Relaxed structures from a DFT study of SiCl4 adsorbed on bare C54-TiSi2(001)

They can include metastable forms and reference structures, such as a clean host or a free molecule. Learned potentials proposed many of the starting structures, and made any amorphous part.

A slab (4 Cl, 65 Si and 32 Ti atoms), relaxed in optB88-vdW with the first 48 atoms held:
101
Lattice="12.6778 0 0 -1.7814 12.6219 0 0 0 27.2808" pbc="T T F"
Si 5.014 0.257 5.052
Ti 2.265 0.789 5.052
Si 12.195 1.321 5.052
Si 9.545 1.835 5.052
Ti 6.797 2.366 5.052
Si 4.05 2.899 5.052
Si 1.398 3.412 5.052
Ti 11.329 3.945 5.052
Si 8.581 4.476 5.052
Si 5.93 4.99 5.052
Ti 3.183 5.522 5.052
Si 0.434 6.054 5.052
Si 10.462 6.568 5.052
Ti 7.714 7.1 5.052
Si 4.966 7.632 5.052
Si 2.316 8.146 5.052
Ti -0.433 8.677 5.052
Si 9.498 9.21 5.052
Si 6.847 9.723 5.052
Ti 4.099 10.256 5.052
Si 1.351 10.787 5.052
Si -1.299 11.3 5.052
Ti 8.631 11.833 5.052
Si 5.883 12.365 5.052
Ti 0 0 7.201
Si 9.93 0.532 7.201
Si 7.279 1.046 7.201
Ti 4.532 1.578 7.201
Si 1.783 2.11 7.201
Si 11.811 2.623 7.201
Ti 9.063 3.156 7.201
Si 6.315 3.688 7.201
Si 3.665 4.201 7.201
Ti 0.916 4.733 7.201
Si 10.847 5.265 7.201
Si 8.196 5.779 7.201
Ti 5.448 6.311 7.201
Si 2.701 6.843 7.201
Si 0.049 7.357 7.201
Ti 9.98 7.889 7.201
Si 7.231 8.421 7.201
Si 4.581 8.934 7.201
Ti 1.834 9.466 7.201
Si -0.914 9.999 7.201
Si 9.113 10.512 7.201
Ti 6.364 11.045 7.201
Si 3.617 11.576 7.201
Si 0.966 12.089 7.201
Ti 6.343 0 9.325
Si 8.167 2.08 9.344
Ti 2.739 3.148 9.333
Si 4.552 5.215 9.332
Si 10.905 8.927 9.341
Ti 8.174 9.482 9.325
Si 2.741 10.549 9.326
Si 9.97 11.574 9.348
Si 3.583 0.572 9.378
Si 0.93 1.065 9.353
Ti 10.87 1.578 9.401
Si 5.491 2.553 9.363
Si -0.019 3.699 9.358
Si 9.968 4.239 9.381
Ti 7.247 4.745 9.435
Si 1.862 5.726 9.396
Ti -0.887 6.31 9.406
Si 9.028 6.882 9.418
Si 6.371 7.395 9.378
Si 0.921 8.409 9.364
Si 5.427 10.041 9.408
Ti 0.024 11.047 9.407
Si 7.308 12.052 9.384
Ti 3.636 7.864 9.509
Ti 5.088 3.87 11.446
Si 3.121 9.475 11.439
Si 11.386 0.108 11.491
Ti 8.682 0.776 11.491
Ti 0.426 2.373 11.492
Si 10.38 3.059 11.481
Si 7.793 3.213 11.462
Si -0.291 4.895 11.49
Si 6.668 6.228 11.49
Ti 1.386 7.08 11.528
Si 11.221 7.755 11.46
Si 8.583 8.25 11.544
Si 0.541 9.572 11.487
Ti 10.459 10.247 11.472
Si 7.716 10.722 11.543
Ti 2.212 11.866 11.483
Si -0.51 12.508 11.485
Si 5.872 1.188 11.573
Si 3.183 1.954 11.577
Si 2.348 4.351 11.585
Si 4.087 6.267 11.62
Ti 5.883 8.746 11.581
Si 5.008 11.446 11.579
Ti 9.494 5.562 11.664
Cl 9.442 5.588 13.938
Si 3.932 6.838 13.853
Cl 1.851 7.397 14.17
Cl 5.152 8.624 14.153
Cl 4.407 5.617 15.457

A slab (64 Si and 32 Ti atoms), relaxed in vdW-DF2 with the first 48 atoms held:
96
Lattice="12.8861 0 0 -1.8106 12.8293 0 0 0 27.729" pbc="T T F"
Si 5.096 0.261 5.135
Ti 2.303 0.802 5.135
Si 12.396 1.342 5.135
Si 9.702 1.865 5.135
Ti 6.909 2.405 5.135
Si 4.116 2.946 5.135
Si 1.421 3.468 5.135
Ti 11.515 4.009 5.135
Si 8.722 4.55 5.135
Si 6.028 5.072 5.135
Ti 3.235 5.613 5.135
Si 0.442 6.154 5.135
Si 10.634 6.676 5.135
Ti 7.841 7.217 5.135
Si 5.048 7.757 5.135
Si 2.354 8.28 5.135
Ti -0.44 8.82 5.135
Si 9.654 9.361 5.135
Si 6.959 9.883 5.135
Ti 4.166 10.424 5.135
Si 1.373 10.964 5.135
Si -1.321 11.486 5.135
Ti 8.773 12.027 5.135
Si 5.979 12.568 5.135
Ti 0 0 7.319
Si 10.093 0.541 7.319
Si 7.399 1.063 7.319
Ti 4.606 1.604 7.319
Si 1.813 2.144 7.319
Si 12.005 2.666 7.319
Ti 9.212 3.207 7.319
Si 6.419 3.749 7.319
Si 3.725 4.27 7.319
Ti 0.931 4.811 7.319
Si 11.025 5.352 7.319
Si 8.331 5.873 7.319
Ti 5.538 6.415 7.319
Si 2.745 6.956 7.319
Si 0.05 7.478 7.319
Ti 10.144 8.019 7.319
Si 7.35 8.559 7.319
Si 4.656 9.081 7.319
Ti 1.864 9.622 7.319
Si -0.929 10.163 7.319
Si 9.262 10.685 7.319
Ti 6.469 11.226 7.319
Si 3.677 11.766 7.319
Si 0.982 12.288 7.319
Si 10.074 4.34 9.442
Si 1.845 5.897 9.44
Si 2.725 10.757 9.441
Si 7.382 12.312 9.437
Si 3.64 0.628 9.487
Si 0.953 0.981 9.486
Ti 11.018 1.649 9.541
Ti 2.767 3.23 9.531
Si 0.084 3.721 9.468
Si 4.56 5.409 9.511
Si 9.176 7.042 9.488
Si 6.49 7.394 9.485
Ti 3.668 8.062 9.542
Ti 8.303 9.643 9.533
Si 5.622 10.136 9.468
Si 10.099 11.826 9.513
Si 8.228 2.127 9.588
Si 5.644 2.635 9.578
Ti 7.429 4.757 9.571
Ti 11.958 6.409 9.631
Si 0.878 8.543 9.587
Si 11.178 9.052 9.579
Ti 0.08 11.173 9.57
Ti 4.611 12.822 9.629
Si 11.471 3.906 11.433
Si 4.119 10.319 11.431
Ti 8.937 0.582 11.635
Ti 0.557 2.344 11.575
Ti 4.941 4.076 11.629
Ti 9.636 5.734 11.607
Ti 1.579 7.004 11.636
Ti 6.088 8.754 11.573
Ti 10.468 10.494 11.631
Ti 2.288 12.15 11.607
Si 11.68 0.261 11.692
Si 8.924 3.207 11.736
Si 6.753 6.193 11.652
Si 4.326 6.667 11.688
Si 1.57 9.627 11.736
Si -0.595 12.607 11.652
Si 3.236 1.792 11.767
Si 8.77 8.202 11.77
Si 5.728 1.626 11.89
Si 11.264 8.044 11.891
Si 2.441 3.951 12.223
Si 7.969 10.358 12.227
Si -0.685 6.015 12.521
Si 4.856 12.426 12.518
